Relaxed structures: amorphous SiO2/HfO2 with an oxide layer of 75% Cs and 25% Al

Each slab has the added oxide between SiO2 below and HfO2 above. Learned potentials melted, quenched and relaxed it. DFT then relaxed only its middle, for up to 12 steps.

A slab (Al2Cs6Hf24O102Si24), relaxed in r2SCAN:
158
Lattice="10.5 0 0 0 10.5 0 0 0 30" pbc="T T F"
O 7.79 6.24 5.296
O 4.939 6.402 5.348
O 10.41 6.859 5.286
O 6.233 4.165 5.521
O 9.533 4.225 5.627
O 2.525 7.428 5.671
O 0.733 9.463 5.657
O 2.498 0.951 5.836
O 10.414 1.648 5.943
O 7.831 2.153 5.918
Si 6.339 5.727 5.851
Si 9.263 5.832 5.879
Si 0.988 7.881 6.007
O 5.089 1.95 6.08
Si 1.001 0.464 6.284
Si 6.422 2.822 6.389
Si 9.294 2.764 6.352
Si 3.802 6.824 6.463
Si 3.625 1.691 6.748
O 2.949 3.075 7.234
O 4.55 7.909 7.428
O 3.467 5.588 7.496
O 6.349 5.993 7.458
O 9.305 6.053 7.503
O 0.857 7.606 7.609
O 1.061 4.887 7.846
O 0.977 0.293 7.89
O 7.126 8.416 7.933
O 3.947 0.714 7.981
O 9.174 3.035 7.976
O 6.599 3.22 7.976
Si 2.572 4.368 8.109
Si 0.24 6.236 8.239
Si 5.906 7.375 8.163
O 9.079 9.995 8.621
O 6.504 0.295 8.726
Si 7.905 3.385 8.953
Si 7.565 9.588 8.952
Si 0.026 10.454 9.17
Si 4.979 0.495 9.297
O 7.935 4.905 9.489
O 2.748 3.984 9.659
O 10.302 6.125 9.832
O 5.646 7.252 9.767
O 0.091 1.298 10.086
O 8.009 2.389 10.194
O 0.397 9.249 10.217
O 4.664 9.634 10.193
O 5.018 1.721 10.367
O 7.64 9.323 10.497
Si 8.94 5.57 10.564
Si 5.059 8.236 10.945
Si 2.612 3.915 11.279
O 8.206 6.783 11.311
O 3.772 7.533 11.591
Si 0.357 1.586 11.658
Si 8.235 2.929 11.703
O 9.002 4.398 11.709
O 2.139 5.397 11.733
Si 7.869 8.303 11.681
O 1.501 2.76 11.751
Si 5.128 2.275 11.937
O 4.085 3.588 11.897
Si 0.306 9.129 11.853
O 1.234 7.873 12.221
O 6.269 8.266 12.153
O 6.709 2.943 12.278
O 0.742 0.145 12.366
O 9.417 2.007 12.364
Si 2.503 6.854 12.402
O 9.234 8.86 12.412
O 4.784 1.292 13.088
Cs 5.874 5.782 13.805
O 2.94 6.556 13.897
O 1.395 8.588 15.147
Cs 6.077 0.242 15.279
Cs 2.053 0.633 15.281
Al 2.812 7.712 15.276
O 4.444 8.5 15.352
Cs 9.146 3.901 16.048
Cs 9.384 9.006 15.969
Cs 3.373 3.963 16.267
O 10.142 1.393 16.67
O 3.304 6.693 16.706
O 6.46 6.677 16.667
Al 4.933 7.508 16.694
O 1.831 2.679 18.361
O 4.889 7.921 18.393
O 4.941 2.58 18.508
O 8.195 2.569 18.453
O 8.567 7.781 18.522
O 8.318 0.045 18.57
O 1.489 0.144 18.63
O 4.937 0.103 18.589
Hf 10.097 1.271 18.565
O 1.361 5.333 18.567
O 8.512 5.291 18.558
O 4.875 5.378 18.624
O 1.3 7.826 18.573
Hf 6.782 6.557 18.74
Hf 3.063 6.613 18.855
Hf 3.215 1.372 19.059
Hf 6.642 1.373 19.058
Hf 10.194 6.611 19.092
O 10.215 2.809 19.979
Hf 1.47 3.887 20.02
Hf 8.425 3.894 20.057
Hf 4.933 3.99 20.093
Hf 1.387 9.228 20.091
Hf 4.928 9.169 20.07
Hf 8.441 9.175 20.092
O 6.662 8.026 20.183
O 3.183 8.05 20.271
O 10.138 0.014 20.48
O 3.223 2.761 20.486
O 6.65 2.77 20.464
O 3.135 5.299 20.502
O 6.708 5.287 20.465
O 10.163 8.005 20.506
O 3.191 0.028 20.586
O 6.663 0.028 20.582
O 10.17 5.252 20.587
O 1.423 4.129 22.217
O 4.921 4.128 22.217
O 8.422 4.128 22.218
O 1.42 9.379 22.218
O 4.922 9.379 22.22
O 8.422 9.379 22.22
O 1.423 1.404 22.413
O 4.925 1.403 22.413
O 8.422 1.403 22.418
O 1.426 6.654 22.41
O 4.922 6.653 22.414
O 8.423 6.652 22.417
Hf 3.173 0.291 22.702
Hf 6.672 0.289 22.707
Hf 10.173 0.289 22.705
Hf 3.173 5.539 22.702
Hf 6.671 5.54 22.702
Hf 10.174 5.54 22.701
Hf 1.424 2.876 23.8
Hf 4.923 2.874 23.8
Hf 8.423 2.875 23.802
Hf 1.424 8.124 23.8
Hf 4.922 8.124 23.803
Hf 8.424 8.124 23.803
O 3.174 1.728 24.227
O 6.672 1.727 24.232
O 10.174 1.727 24.227
O 3.173 4.168 24.173
O 6.669 4.167 24.173
O 10.174 4.166 24.171
O 3.174 6.977 24.229
O 6.671 6.978 24.227
O 10.176 6.975 24.226
O 3.169 9.418 24.172
O 6.672 9.417 24.178
O 10.173 9.414 24.175

A slab (Al2Cs6Hf24O102Si24), relaxed in r2SCAN:
158
Lattice="10.5 0 0 0 10.5 0 0 0 30" pbc="T T F"
O 7.074 5.351 5.284
O 8.519 3.264 5.355
O 4.987 6.878 5.444
O 9.658 9.838 5.475
O 0.181 1.954 5.623
O 0.359 4.674 5.636
O 10.15 7.222 5.646
O 5.812 2.971 5.722
O 2.232 6.563 5.714
O 7.643 7.976 5.724
O 3.707 4.437 5.758
Si 6.57 6.749 5.934
Si 9.993 3.36 6.046
Si 7.146 3.866 5.952
Si 3.713 6.039 6.106
Si 0.732 6.16 6.215
Si 9.18 8.419 6.151
Si 0.029 0.477 6.275
O 3.584 1.677 6.367
Si 4.358 3.107 6.456
O 1.559 10.446 6.483
Si 2.772 0.63 7.325
O 6.54 6.491 7.522
O 7.267 3.893 7.577
O 6.387 9.682 7.63
O 9.779 0.637 7.719
O 9.819 3.483 7.658
O 3.912 6.239 7.71
O 0.684 6.24 7.845
O 9.44 8.628 7.77
O 3.672 9.899 7.927
O 4.418 3.445 8.026
Si 8.556 4.02 8.532
Si 5.299 6.483 8.534
O 2.139 1.494 8.553
Si 5.182 9.489 8.557
Si 9.726 9.904 8.796
O 8.817 5.601 8.855
Si 10.399 5.975 9.198
O 5.139 7.913 9.266
Si 4.491 3.842 9.578
O 5.464 5.195 9.583
O 0.683 10.055 9.627
Si 1.537 0.918 9.912
O 5.132 10.39 9.949
O 8.682 3.231 9.957
O 0.449 4.632 9.95
O 8.649 9.93 10.013
O 0.051 7.213 10.24
O 4.999 2.493 10.364
O 3.199 4.273 10.47
O 0.536 2.011 10.584
Si 10.191 3.365 10.618
Si 4.464 1.012 10.827
O 2.814 0.829 10.938
Cs 7.154 6.618 11.349
Si 8.489 9.927 11.655
O 3.252 6.487 11.819
Si 0.242 7.702 11.783
Si 3.324 4.871 12.007
O 6.953 9.404 12.023
O 9.492 8.661 12.148
O 9.943 3.809 12.156
O 1.654 8.432 12.188
O 8.864 0.729 12.441
O 5.023 0.797 12.356
O 4.399 8.769 12.517
Cs 7.097 2.921 12.736
O 0.061 6.369 12.713
Si 3.106 7.81 12.698
O 1.921 4.433 12.833
O 4.594 4.412 12.8
Si 5.612 9.846 12.909
Si 0.363 4.816 13.065
Cs 0.94 0.825 13.514
O 2.993 7.47 14.267
O 5.962 9.91 14.445
O 10.276 4.51 14.53
Cs 3.923 2.988 15.189
Cs 6.851 7.292 15.173
Hf 2.986 6.851 16.134
Cs 7.912 0.679 16.294
O 1.586 5.577 16.283
O 4.566 5.589 16.35
Hf 0.131 4.278 16.444
O 1.004 2.53 16.496
O 8.715 3.702 16.906
O 2.238 8.327 17.157
O 5.398 7.6 17.781
Al 5.201 5.848 17.934
Hf 1.638 1.91 18.288
O 3.115 3.241 18.277
O 3.023 0.404 18.454
O 10.336 5.078 18.564
Al 2.097 9.293 18.551
O 6.707 5.13 18.676
O 0.621 10.383 18.738
Hf 8.556 3.933 18.82
O 6.624 10.421 18.832
O 3.825 5.67 19.11
O 10.275 2.379 19.273
Hf 5.818 8.678 19.357
O 7.573 2.555 19.717
O 3.476 8.775 19.679
O 7.479 7.669 19.761
Hf 3.609 3.611 20.126
O 1.303 7.387 20.075
O 4.839 1.992 20.337
O 2.151 2.089 20.394
Hf 0.229 5.827 20.366
Hf 3.477 0.412 20.486
Hf 10.474 0.735 20.468
Hf 6.79 0.987 20.473
Hf 6.796 6.023 20.571
Hf 3.288 6.882 20.585
O 8.726 5.089 20.801
O 8.682 0.022 20.942
O 1.916 4.902 20.945
O 5.223 7.327 20.856
O 5.18 4.685 21.073
O 5.286 10.046 21.052
O 1.649 10.138 21.096
O 3.461 0.846 22.649
O 6.966 0.843 22.649
O 6.966 6.093 22.646
O 10.467 6.094 22.646
O 10.464 0.846 22.652
O 3.461 6.097 22.651
O 3.464 3.567 22.846
O 6.964 3.566 22.839
O 10.465 3.566 22.848
O 3.463 8.819 22.848
O 6.965 8.815 22.842
O 10.463 8.817 22.843
Hf 1.715 4.683 23.135
Hf 5.215 4.681 23.13
Hf 8.715 4.681 23.129
Hf 1.712 9.933 23.135
Hf 5.215 9.931 23.131
Hf 8.714 9.933 23.133
Hf 3.464 2.095 24.235
Hf 6.964 2.095 24.232
Hf 10.464 2.095 24.239
Hf 3.463 7.345 24.236
Hf 6.965 7.343 24.232
Hf 10.463 7.344 24.232
O 1.714 0.8 24.61
O 5.214 0.798 24.604
O 8.715 0.8 24.608
O 1.712 6.05 24.609
O 5.216 6.048 24.605
O 8.715 6.049 24.602
O 1.715 3.243 24.662
O 5.215 3.24 24.657
O 8.71 3.243 24.659
O 1.711 8.493 24.66
O 5.215 8.49 24.659
O 8.713 8.492 24.66

A slab (Al2Cs6Hf24O102Si24), relaxed in r2SCAN:
158
Lattice="10.5 0 0 0 10.5 0 0 0 30" pbc="T T F"
O 1.726 0.815 5.452
O 8.563 4.352 5.506
O 8.873 7.211 5.585
O 9.904 9.843 5.573
O 4.494 1.259 5.651
O 7.326 1.817 5.776
O 9.898 2.016 5.81
O 2.766 3.223 5.833
Si 0.227 0.651 6.114
Si 2.967 1.622 6.144
O 5.592 3.574 6.057
O 6.58 5.995 6.114
Si 8.563 2.838 6.191
Si 8.208 5.837 6.162
Si 5.797 2.002 6.319
O 1.761 5.754 6.338
Si 9.53 8.482 6.401
Si 2.728 4.519 6.787
Si 5.654 4.928 6.923
O 4.114 5.325 7.048
O 0.451 7.987 6.955
Si 1.43 6.865 7.489
O 8.553 8.902 7.614
O 0.432 0.506 7.73
O 2.876 1.287 7.738
O 8.64 5.703 7.732
O 8.455 3.114 7.805
O 5.712 1.647 7.89
O 2.737 7.598 8.119
O 2.188 3.916 8.202
O 6.353 4.644 8.369
Si 7.969 4.474 8.579
Si 1.719 0.686 8.713
O 0.811 6.047 8.741
O 6.681 10.021 9.032
Si 8.082 9.222 9.111
Si 5.997 0.966 9.344
O 2.243 9.784 9.305
Si 1.494 4.771 9.439
Si 2.872 8.338 9.548
O 7.997 7.776 9.847
O 1.321 1.592 9.981
O 4.451 8.24 10.014
O 9.155 10.093 9.977
O 8.29 4.53 10.102
O 4.624 0.724 10.193
O 6.894 1.902 10.332
O 2.815 5.261 10.299
O 0.349 4.309 10.456
O 2.037 7.654 10.803
Cs 5.391 4.381 11.16
Si 9.451 4.436 11.397
Si 8.129 7.393 11.424
Si 2.666 6.333 11.532
Si 5.033 8.062 11.543
Si 1.356 1.253 11.575
O 9.037 2.822 11.595
Si 9.231 10.117 11.607
Si 4.188 0.428 11.746
O 2.586 0.228 11.845
Si 7.68 2.015 11.805
O 8.808 6.007 11.832
O 6.523 7.49 11.85
O 0.1 0.338 12.074
O 9.005 8.591 12.14
O 8.001 0.469 12.21
O 4.078 6.881 12.173
O 1.593 2.648 12.335
O 4.85 9.505 12.253
O 4.503 1.617 12.725
O 2.008 5.473 12.693
O 6.849 2.717 12.976
O 10.222 4.417 12.954
Si 1.272 4.049 13.148
Al 5.521 2.186 14.006
O 1.781 3.812 14.627
O 4.833 3.454 15.049
O 5.796 1.01 15.248
Cs 3.357 10.057 15.343
Cs 10.373 1.59 15.669
Cs 5.561 6.34 15.683
Al 3.168 3.655 15.786
Cs 0.044 5.859 15.979
O 2.736 2.106 16.483
O 3.11 5.258 16.536
O 7.899 2.477 16.637
Hf 5.985 2.279 16.795
Cs 7.806 9.226 16.977
O 4.537 3.235 17.983
O 6.495 0.989 18.24
O 4.07 0.137 18.297
O 6.71 6.897 18.257
O 1.6 7.362 18.344
O 4.092 7.582 18.265
O 1.581 0.302 18.387
O 9.458 3.994 18.358
O 9.318 0.49 18.5
Hf 2.89 2.005 18.53
O 1.827 3.88 18.513
O 6.886 3.92 18.506
Hf 2.87 5.73 18.464
O 9.388 7.166 18.455
Hf 8.233 2.209 18.757
Hf 2.832 9.102 18.915
Hf 8.135 5.598 18.955
O 4.352 5.473 19.777
Hf 5.535 7.372 19.815
Hf 5.445 0.313 19.92
Hf 0.233 0.541 19.896
Hf 5.432 3.727 19.901
Hf 0.299 3.894 19.921
Hf 0.241 7.187 19.902
O 4.253 2.04 20.147
O 1.575 2.074 20.305
O 9.597 2.259 20.274
O 1.596 5.674 20.309
O 1.169 9.097 20.312
O 6.671 9.116 20.258
O 6.852 2.09 20.413
O 9.56 5.547 20.413
O 4.101 9.106 20.374
O 6.788 5.656 20.47
O 0.363 0.359 22.043
O 5.612 0.36 22.049
O 0.365 3.859 22.042
O 5.615 3.859 22.048
O 0.363 7.36 22.043
O 5.613 7.362 22.048
O 2.891 0.36 22.242
O 8.14 0.361 22.245
O 2.894 3.86 22.241
O 8.142 3.861 22.245
O 2.892 7.359 22.242
O 8.14 7.363 22.246
Hf 1.78 2.11 22.526
Hf 7.029 2.111 22.534
Hf 1.781 5.608 22.526
Hf 7.03 5.611 22.532
Hf 1.779 9.11 22.526
Hf 7.027 9.111 22.535
Hf 4.363 0.359 23.633
Hf 9.616 0.36 23.63
Hf 4.366 3.859 23.632
Hf 9.618 3.86 23.63
Hf 4.363 7.358 23.632
Hf 9.616 7.36 23.629
O 0.411 2.111 23.997
O 5.66 2.109 24.005
O 0.412 5.608 23.997
O 5.66 5.609 24.002
O 0.411 9.11 24
O 5.659 9.11 24.007
O 3.218 2.111 24.055
O 8.471 2.111 24.058
O 3.22 5.61 24.056
O 8.472 5.612 24.057
O 3.218 9.11 24.054
O 8.471 9.112 24.058

A slab (Al2Cs6Hf24O102Si24), relaxed in r2SCAN:
158
Lattice="10.5 0 0 0 10.5 0 0 0 30" pbc="T T F"
O 9.453 1.031 5.305
O 2.692 1.472 5.317
O 0.976 9.902 5.297
O 3.265 4.152 5.539
O 9.105 8.671 5.503
O 3.424 9.337 5.49
O 4.354 6.725 5.563
O 8.498 3.562 5.686
Si 9.963 10.041 5.816
O 0.69 3.065 5.935
Si 2.359 10.477 5.912
O 5.934 4.643 5.974
O 8.193 6.123 6.03
Si 9.647 2.476 6.099
Si 2.338 2.895 6.067
Si 4.397 5.188 6.178
Si 4.208 8.184 6.31
Si 7.524 4.675 6.415
Si 8.807 7.499 6.636
O 5.645 8.907 6.588
O 9.979 10.101 7.438
O 2.252 0.192 7.544
O 10.143 7.243 7.5
O 2.799 2.696 7.624
O 9.347 2.107 7.663
O 3.961 5.355 7.746
O 3.351 7.867 7.663
O 7.769 8.031 7.743
O 7.481 0.161 7.79
Si 6.704 9.219 7.773
O 7.533 4.379 8.001
Si 9.003 0.622 8.22
Si 2.952 1.328 8.488
Si 3.072 6.487 8.498
O 1.5 6.109 8.632
O 4.458 0.77 8.752
Si 10.496 6.555 8.897
O 6.016 9.25 9.22
O 9.602 5.271 9.354
Si 8.024 4.772 9.476
O 9.539 0.673 9.735
O 1.856 1.22 9.811
O 0.087 7.758 9.937
O 7.283 6.124 9.989
O 3.718 6.868 9.955
Si 5.258 10.469 9.987
O 7.624 3.462 10.307
Si 0.408 0.809 10.633
O 6.246 1.05 10.714
O 4.224 9.564 10.885
O 8.373 8.399 11.147
Cs 3.155 3.969 11.181
Si 7.302 7.143 11.247
Si 4.191 7.895 11.202
Si 10.019 8.385 11.292
Si 6.859 2.488 11.429
O 0.29 9.834 11.441
O 5.811 7.631 11.505
O 0.225 2.053 11.659
O 5.678 3.191 12.192
O 8.163 2.17 12.386
O 10.297 7.211 12.427
O 9.765 4.45 12.451
O 7.83 6.274 12.535
O 3.395 7.537 12.496
Si 9.67 2.755 12.769
Si 9.375 5.947 12.964
O 10.028 2.48 14.262
Cs 5.424 8.815 14.314
Cs 2.309 5.843 14.474
O 9.434 6.002 14.576
Cs 6.848 4.231 14.861
O 8.185 8.224 15.697
Si 9.371 7.098 15.819
O 0.36 7.773 15.817
Cs 9.432 0.481 16.273
O 5.538 6.735 16.456
O 3.04 7.959 16.46
Cs 3.347 0.585 16.833
Si 1.51 7.872 17.047
O 8.797 6.283 17.106
Hf 7.14 7.441 17.418
O 1.295 6.427 17.744
Al 4.417 7.595 17.668
O 5.631 9.092 17.665
O 1.146 9.3 17.737
O 5.757 6.913 18.943
O 3.255 7.79 19.056
O 7.9 8.411 19.119
O 4.914 0.918 19.298
O 7.414 0.927 19.346
O 10.163 0.87 19.337
O 10.115 4.167 19.337
O 2.182 0.906 19.444
O 2.115 4.137 19.425
O 4.88 4.199 19.448
O 7.285 4.27 19.492
Hf 6.25 9.741 19.53
Hf 0.809 5.844 19.592
O 0.094 7.807 19.703
Hf 0.85 9.699 19.715
Hf 0.811 2.543 19.882
Hf 6.048 2.562 19.871
Al 6.039 5.583 20.037
Hf 3.558 0.724 20.901
Hf 8.743 0.81 20.928
Hf 3.465 4.257 20.915
Hf 8.724 4.317 20.903
Hf 8.863 7.854 20.887
O 4.739 9.431 20.88
Hf 3.648 7.689 20.959
O 9.825 5.993 21.091
O 4.675 5.973 21.2
O 2.118 6.087 21.232
O 9.891 9.642 21.199
O 4.615 2.488 21.287
O 9.868 2.544 21.274
O 7.325 6.098 21.279
O 2.192 9.486 21.288
O 7.365 9.594 21.346
O 2.1 2.529 21.43
O 7.343 2.515 21.416
O 3.244 0.798 23.036
O 8.494 0.797 23.037
O 3.243 4.292 23.034
O 8.493 4.294 23.038
O 3.242 7.797 23.031
O 8.491 7.795 23.036
O 0.716 0.8 23.232
O 5.965 0.793 23.225
O 0.714 4.296 23.23
O 5.965 4.29 23.23
O 0.714 7.797 23.232
O 5.964 7.791 23.228
Hf 1.833 2.548 23.52
Hf 7.083 2.542 23.518
Hf 1.828 6.046 23.515
Hf 7.079 6.041 23.519
Hf 1.83 9.548 23.518
Hf 7.081 9.543 23.518
Hf 4.497 0.791 24.619
Hf 9.746 0.797 24.623
Hf 4.494 4.289 24.619
Hf 9.746 4.294 24.622
Hf 4.492 7.791 24.616
Hf 9.742 7.795 24.622
O 0.394 2.548 25.048
O 3.202 2.546 24.995
O 5.644 2.538 25.044
O 8.451 2.545 24.995
O 0.39 6.044 25.044
O 3.198 6.047 24.987
O 5.639 6.04 25.043
O 8.448 6.048 24.994
O 0.391 9.547 25.043
O 3.2 9.543 24.991
O 5.641 9.542 25.041
O 8.449 9.545 24.994

A slab (Al2Cs6Hf24O102Si24), relaxed in r2SCAN:
158
Lattice="10.5 0 0 0 10.5 0 0 0 30" pbc="T T F"
O 9.097 1.572 5.251
O 8.231 4.339 5.339
O 7.171 6.848 5.341
O 8.261 9.441 5.396
O 0.413 10.182 5.64
Si 9.341 0.075 5.902
Si 8.939 3.014 6.042
O 5.529 4.785 6.011
Si 7.1 5.345 6.021
Si 7.196 8.347 6.028
O 5.653 8.899 6.046
O 3.192 10.084 5.992
O 5.599 0.946 6.225
O 2.897 3.779 6.464
O 10.487 3.394 6.553
Si 4.717 10.113 6.612
Si 1.708 10.411 6.623
O 1.726 1.472 7.062
O 7.702 2.66 7.066
Si 1.526 3.075 7.127
Si 4.393 4.19 7.069
Si 6.295 1.896 7.363
O 9.164 0.213 7.519
O 7.541 5.536 7.581
O 7.702 8.119 7.558
O 5.116 2.912 7.765
O 1.435 9.415 7.88
O 4.487 10.1 8.221
O 4.138 5.215 8.302
Si 7.386 6.855 8.524
O 6.744 0.899 8.555
O 1.603 3.578 8.661
Si 8.28 0.438 8.84
O 5.848 6.997 9.023
O 9.093 1.681 9.507
Si 1.524 9.222 9.458
Si 5.006 5.725 9.563
O 8.395 6.628 9.752
Si 4.335 9.892 9.835
O 3.04 8.909 9.93
O 6.093 4.586 10.023
O 0.613 7.999 9.998
O 8.18 9.819 10.001
O 0.962 0.06 10.212
Si 1.578 3.817 10.238
O 5.664 9.225 10.418
O 1.627 5.408 10.564
O 3.968 0.633 10.848
O 0.124 3.37 10.824
O 4.1 6.232 10.799
Si 9.389 2.349 10.925
O 2.893 3.21 10.912
Si 7.081 9.438 11.156
O 8.001 3.051 11.401
Si 6.785 4.155 11.438
Si 8.329 6.696 11.374
Si 2.715 5.973 11.619
Si 0.486 7.741 11.599
Si 0.578 0.109 11.793
O 7.59 8.046 11.765
O 9.844 6.665 11.948
O 9.917 1.228 12.025
O 7.54 5.466 12.045
O 1.941 7.3 12.199
Al 3.872 3.524 12.347
O 0.046 9.152 12.288
Si 3.538 0.69 12.445
O 5.616 3.696 12.406
O 6.906 10.477 12.376
O 1.94 0.32 12.634
O 3.092 5.034 12.879
O 3.649 2.075 13.239
O 4.426 10.1 13.248
Si 6.041 10.017 13.741
O 6.328 8.566 14.243
Cs 3.651 7.641 14.62
Cs 7.934 3.071 14.713
O 6.269 0.684 14.856
Cs 1.255 4.269 15.681
Cs 2.048 0.478 15.994
Cs 6.557 6.409 16.107
O 9.194 5.171 16.609
Hf 6.009 0.477 16.847
O 5.318 9.156 16.957
Cs 9.3 8.824 17.086
O 4.414 1.608 17.179
O 2.682 8.514 17.205
O 3.038 5.63 17.444
O 7.884 1.008 17.465
Al 2.099 7.041 17.843
Hf 9.128 5.28 18.496
O 0.491 6.654 18.479
O 0.03 0.491 18.627
O 7.968 6.881 18.613
O 10.436 3.501 18.715
O 7.825 3.62 18.657
Hf 4.267 8.85 18.686
O 5.303 7.01 18.835
O 5.553 0.141 18.931
Hf 9.027 1.926 18.876
O 4.96 3.642 18.999
Hf 4.12 1.699 19.198
Hf 4.03 5.437 19.245
O 2.976 10.348 19.385
O 2.845 7.414 19.499
O 2.312 2.197 19.873
Hf 1.144 0.231 20.215
O 2.382 5.095 20.332
Hf 6.823 7.075 20.285
O 7.728 1.691 20.369
Hf 1.008 3.61 20.417
Hf 6.599 3.652 20.365
O 7.84 8.867 20.414
Hf 1.12 6.949 20.454
O 7.727 5.276 20.592
Hf 6.696 10.399 20.567
O 0.45 8.851 20.729
O 10.384 5.372 20.847
O 5.217 8.85 20.792
O 5.195 1.837 20.906
O 10.412 1.842 20.877
O 5.237 5.358 20.91
O 1.143 0.084 22.524
O 6.395 0.091 22.531
O 1.145 3.587 22.526
O 6.396 3.581 22.531
O 1.145 7.085 22.529
O 6.394 7.086 22.53
O 3.867 0.087 22.72
O 9.116 0.085 22.72
O 3.868 3.585 22.724
O 9.118 3.587 22.722
O 3.868 7.085 22.725
O 9.116 7.086 22.724
Hf 4.985 1.836 23.016
Hf 10.232 1.836 23.006
Hf 4.982 5.335 23.014
Hf 10.233 5.337 23.012
Hf 4.982 8.837 23.012
Hf 10.232 8.836 23.01
Hf 2.396 0.084 24.11
Hf 7.648 0.085 24.114
Hf 2.395 3.584 24.112
Hf 7.648 3.585 24.115
Hf 2.397 7.084 24.113
Hf 7.647 7.085 24.114
O 1.102 1.837 24.48
O 3.543 1.833 24.538
O 6.353 1.839 24.494
O 8.796 1.835 24.535
O 1.102 5.336 24.487
O 3.543 5.334 24.538
O 6.353 5.337 24.487
O 8.794 5.335 24.538
O 1.102 8.84 24.485
O 3.543 8.835 24.535
O 6.352 8.839 24.485
O 8.794 8.836 24.538

A slab (Al2Cs6Hf24O102Si24), relaxed in r2SCAN:
158
Lattice="10.5 0 0 0 10.5 0 0 0 30" pbc="T T F"
O 8.393 4.509 5.123
O 8.244 7.063 5.113
O 7.973 9.884 5.198
O 0.347 5.81 5.334
O 7.394 2.097 5.465
O 5.726 4.216 5.598
O 3.001 4.612 5.627
Si 9.213 5.822 5.649
O 9.852 1.128 5.801
Si 7.237 3.66 5.902
Si 8.248 0.815 5.974
O 0.649 3.451 6.045
Si 8.273 8.459 5.955
Si 1.443 4.853 6.138
O 4.195 2.248 6.234
Si 4.308 3.884 6.322
O 9.821 8.393 6.391
Si 0.405 1.994 6.682
O 1.873 1.411 6.932
O 1.326 9.439 7.201
Si 3.43 1.327 7.322
O 9.158 5.789 7.276
O 7.431 8.527 7.37
O 3.8 10.243 7.426
O 7.784 0.582 7.528
O 7.485 3.846 7.515
O 1.698 5.361 7.668
Si 0.031 8.687 7.794
O 4.382 4.26 7.925
O 3.086 7.684 7.989
Si 2.68 9.255 8.049
O 10.147 2.132 8.077
Si 8.338 4.94 8.373
Si 7.905 9.722 8.408
Si 1.965 6.646 8.607
O 0.535 7.417 8.664
O 9.495 9.501 8.738
O 3.798 1.893 8.794
Si 4.293 3.433 9.323
O 7.784 6.098 9.342
O 9.09 3.973 9.445
Si 9.949 2.618 9.596
O 2.334 9.58 9.612
O 7.071 9.644 9.782
O 5.657 3.864 10.127
O 2.123 6.109 10.091
O 0.78 3.015 10.407
O 9.262 1.432 10.463
O 3.217 3.706 10.492
Si 8.415 6.168 10.845
O 10.002 5.913 11.037
O 0.34 9.729 11.01
Si 1.99 9.119 11.22
Si 1.071 6.224 11.331
O 8.245 7.693 11.322
O 3.549 8.396 11.335
Si 7.385 9.038 11.274
Si 1.926 3.509 11.426
Si 9.773 0.275 11.524
O 5.15 6.229 11.489
Si 5.872 4.748 11.578
Cs 4.989 1.088 11.742
O 7.509 5.147 11.71
O 1.27 7.691 11.945
O 6.014 8.751 12.05
O 8.326 10.142 12.032
O 1.536 4.901 12.198
Si 4.684 7.662 12.211
O 2.318 10.279 12.395
O 2.203 2.392 12.565
O 10.452 1.034 12.811
O 5.549 3.798 12.781
Si 1.56 0.996 13.158
Cs 8.396 3.188 13.835
O 4.441 7.516 13.765
O 1.828 0.825 14.717
Cs 7.252 7.621 14.695
Cs 4.042 4.737 15.024
Cs 1.643 8.045 15.002
O 9.985 2.01 15.972
O 9.36 5.111 15.998
Al 1.226 1.681 16.144
O 1.83 3.324 16.135
O 6.158 5.761 16.788
Cs 4.274 10.045 16.794
Hf 0.49 4.452 17.009
O 7.441 3.184 17.243
O 1.38 6.157 17.337
Hf 7.945 5.234 17.449
O 1.641 0.769 17.584
Hf 8.982 1.836 17.656
O 9.035 10.449 17.935
O 0.101 2.736 18.476
O 9.737 5.089 18.592
O 7.371 7.09 18.583
O 4.23 7.755 18.615
O 4.716 4.296 18.713
Hf 5.512 6.24 18.712
O 5.523 1.158 18.763
Hf 6.358 2.978 19.107
O 10.009 7.949 19.078
Hf 0.849 6.468 19.307
O 7.225 4.826 19.442
Al 9.409 9.591 19.376
Hf 1.387 1.178 19.526
O 8.248 2.369 19.615
O 1.861 4.737 19.679
O 2.911 10.122 19.888
O 2.975 2.232 20.088
Hf 9.587 3.764 20.29
Hf 4.498 0.797 20.419
Hf 3.573 4.2 20.392
Hf 8.38 7.246 20.362
O 8.098 9.16 20.408
Hf 3.671 8.195 20.502
O 0.145 10.297 20.462
O 4.683 6.185 20.662
O 5.301 2.738 20.849
O 1.869 7.349 20.787
O 10.037 5.837 20.888
O 0.429 2.494 20.981
O 5.13 9.526 21.143
O 7.211 6.886 21.939
O 9.558 7.944 22.175
O 8.991 3.834 22.252
O 3.87 4.35 22.453
Hf 10.295 9.88 22.527
O 3.888 0.971 22.613
O 6.501 0.969 22.562
O 9.208 1.073 22.591
O 6.398 4.416 22.572
O 3.938 7.82 22.577
O 1.116 4.443 22.796
Hf 0.446 6.439 22.779
Hf 5.378 2.697 22.949
Hf 5.484 6.23 22.979
O 1.188 0.784 23.12
Hf 0.046 2.641 23.056
O 1.21 8.388 23.326
Hf 5.285 9.91 23.291
Hf 8.059 7.652 23.65
O 6.083 8.179 23.78
Hf 7.97 4.344 23.974
O 9.363 6.076 23.986
Hf 7.838 1.03 24.127
Hf 2.664 4.446 24.098
O 8.798 9.551 24.089
Hf 2.904 7.793 24.235
Hf 2.763 1.167 24.259
O 4.011 2.767 24.489
O 6.732 2.783 24.457
O 6.933 6.018 24.476
O 4.089 6.058 24.498
O 1.634 6.202 24.54
O 9.207 2.7 24.608
O 1.533 2.776 24.661
O 3.465 9.748 24.684
O 6.222 0.087 24.866
